Relaxed structures: Ibam Ba2ZnSb2(110) on P42/mnm MgF2(110)

1 cell of Ba2ZnSb2(110) on 3 of MgF2(110), with [001] along [1-11]; the film is strained by +4.8% and +1.4% in the plane and −1.9% along its normal. The learned potential PET-MAD placed the film on the substrate, for up to three pairs of terminations. DFT then relaxed up to 6 Å on each side of the interface, with the rest of the substrate held and the rest of the film rigid, and the same atoms of each slab alone.

The interface (16 Ba, 72 F, 36 Mg, 16 Sb and 8 Zn atoms), relaxed in r2SCAN+rVV10:
148
Lattice="3.0267 6.4861 0 -6.0533 6.4861 0 0 0 57.6" pbc="T T F"
F -0.003 0.006 6.556
F -3.029 6.492 6.556
F -0.003 6.492 6.556
F -1.511 4.469 7.743
F 1.515 4.469 7.743
Mg -4.542 6.487 7.706
Mg -1.515 6.487 7.706
Mg 1.512 6.487 7.706
F -1.511 10.955 7.743
F -1.512 2.018 7.754
F -4.538 8.504 7.754
F -1.512 8.504 7.754
Mg -3.025 3.244 7.961
Mg 0.002 3.244 7.961
Mg -3.025 9.73 7.961
F -3.029 6.482 9.112
F -0.002 6.482 9.112
F 3.025 6.482 9.112
F -3.027 3.248 9.868
F 0 3.248 9.868
F -3.027 9.734 9.868
Mg 0 0 11.085
F -4.539 5.201 11.123
F -1.513 5.201 11.123
F 1.514 5.201 11.123
Mg -3.026 6.486 11.085
Mg 0 6.486 11.085
F -4.539 7.774 11.118
F -1.513 7.774 11.118
F 1.514 7.774 11.118
Mg -1.513 3.245 11.165
Mg 1.513 3.245 11.165
Mg -1.513 9.731 11.165
F -3.027 3.243 12.416
F 0 3.243 12.416
F -3.027 9.729 12.416
F 0 0 13.1
F -3.027 6.486 13.1
F 0 6.486 13.1
F -1.513 1.963 14.379
Mg -3.027 3.243 14.379
Mg 0 3.243 14.379
F -1.513 4.523 14.379
F 1.513 4.523 14.379
Mg -4.54 6.486 14.379
Mg -1.513 6.486 14.379
Mg 1.513 6.486 14.379
F -4.54 8.45 14.379
F -1.513 8.45 14.379
Mg -3.027 9.729 14.379
F -1.513 11.009 14.379
F 0 0 15.659
F -3.027 6.486 15.659
F 0 6.486 15.659
F -3.027 3.243 16.343
F 0 3.243 16.343
F -3.027 9.729 16.343
Mg 0 0 17.622
Mg -1.513 3.243 17.622
Mg 1.513 3.243 17.622
F -4.54 5.206 17.622
F -1.513 5.206 17.622
F 1.513 5.206 17.622
Mg -3.027 6.486 17.622
Mg 0 6.486 17.622
F -4.54 7.766 17.622
F -1.513 7.766 17.622
F 1.513 7.766 17.622
Mg -1.513 9.729 17.622
F -3.027 3.243 18.902
F 0 3.243 18.902
F -3.027 9.729 18.902
F 0 0 19.586
F -3.027 6.486 19.586
F 0 6.486 19.586
F -1.525 4.517 20.835
Mg -1.514 6.473 20.828
F -1.525 1.949 20.889
Mg -0.013 3.239 20.862
F 1.516 4.514 20.867
Mg -4.561 6.478 20.9
Mg 1.533 6.476 20.899
F -4.538 8.444 20.905
F -1.504 8.437 20.886
Mg -3.015 9.728 20.859
Mg 0 9.728 20.9
F -1.506 11.008 20.852
F -3.005 6.443 22.146
F -0.025 6.434 22.145
F -3.029 12.938 22.232
F -0.053 3.306 22.803
F -2.965 9.757 22.813
F -3.038 3.3 22.897
Mg -4.534 9.713 23.985
Mg -3.039 6.47 24.065
Mg -0.001 6.472 24.061
F -4.504 7.748 24.081
F 1.459 7.756 24.092
F -1.519 7.715 24.219
Mg -1.501 9.736 24.229
Mg -1.554 3.235 24.27
F -4.536 5.246 24.329
F -1.53 5.236 24.292
F 1.513 5.234 24.293
Mg -0.007 0.087 24.423
F 0.069 3.233 25.271
F -3.073 9.647 25.325
F -0.044 9.616 25.516
Ba 1.509 4.018 27.245
Sb -0.167 0.686 27.564
Ba -0.183 8.788 28.352
Sb -1.142 5.227 29.015
Zn -0.098 2.684 29.642
Zn 1.488 6.02 29.686
Sb -3.375 9.907 30.298
Ba -4.25 6.434 30.483
Sb 1.579 7.895 31.602
Ba 0.023 4.623 32.348
Ba -1.462 9.102 33.16
Sb -3.055 5.914 33.893
Ba -0.188 0.829 34.931
Sb -4.085 10.263 35.311
Zn -2.964 7.802 35.907
Zn -1.416 11.07 35.907
Sb -0.296 8.616 36.497
Ba -1.168 5.074 36.883
Sb -4.355 6.477 37.918
Ba -2.923 9.777 38.65
Ba 1.645 7.771 39.462
Sb 0.052 4.582 40.195
Ba -3.134 5.983 41.233
Sb -0.978 8.931 41.612
Zn -1.335 3.252 42.208
Zn 0.143 6.47 42.208
Sb -0.215 0.798 42.799
Ba -4.114 10.228 43.184
Sb -1.248 5.145 44.22
Ba 0.184 8.445 44.952
Ba -4.328 6.439 45.763
Sb -2.891 9.707 46.451
Ba -0.067 4.643 47.637
Sb -0.903 1.132 47.965
Zn -2.826 11.571 48.434
Zn -4.245 8.432 48.456
Sb -3.189 5.906 49.041
Ba -1.056 8.887 49.343
Sb -4.054 10.249 50.512
Ba -5.615 7.02 51.053

The strained slab of Ibam Ba2ZnSb2(110) alone (16 Ba, 16 Sb and 8 Zn atoms), relaxed in r2SCAN+rVV10:
40
Lattice="3.0267 6.4861 0 -6.0533 6.4861 0 0 0 38.4" pbc="T T F"
Ba 1.304 3.977 7.199
Sb -0.235 0.748 7.742
Ba -0.22 8.582 8.895
Sb -1.134 5.104 9.207
Zn -0.066 2.58 9.785
Zn 1.539 5.905 9.805
Sb -3.379 9.856 10.283
Ba -4.259 6.365 10.585
Sb 1.608 7.779 11.813
Ba 0.019 4.556 12.493
Ba -1.466 9.036 13.305
Sb -3.059 5.848 14.038
Ba -0.191 0.762 15.076
Sb -4.089 10.197 15.456
Zn -2.968 7.735 16.052
Zn -1.42 11.003 16.052
Sb -0.299 8.55 16.642
Ba -1.172 5.008 17.028
Sb -4.359 6.411 18.063
Ba -2.927 9.71 18.795
Ba 1.641 7.704 19.607
Sb 0.049 4.516 20.34
Ba -3.137 5.917 21.378
Sb -0.981 8.865 21.757
Zn -1.339 3.186 22.353
Zn 0.14 6.404 22.353
Sb -0.219 0.732 22.944
Ba -4.118 10.162 23.329
Sb -1.251 5.079 24.365
Ba 0.18 8.379 25.097
Ba -4.331 6.373 25.908
Sb -2.895 9.641 26.596
Ba -0.071 4.577 27.782
Sb -0.906 1.066 28.11
Zn -4.249 8.366 28.601
Zn -2.829 11.504 28.579
Sb -3.193 5.84 29.186
Ba -1.06 8.821 29.488
Sb -4.057 10.183 30.657
Ba -5.619 6.954 31.198
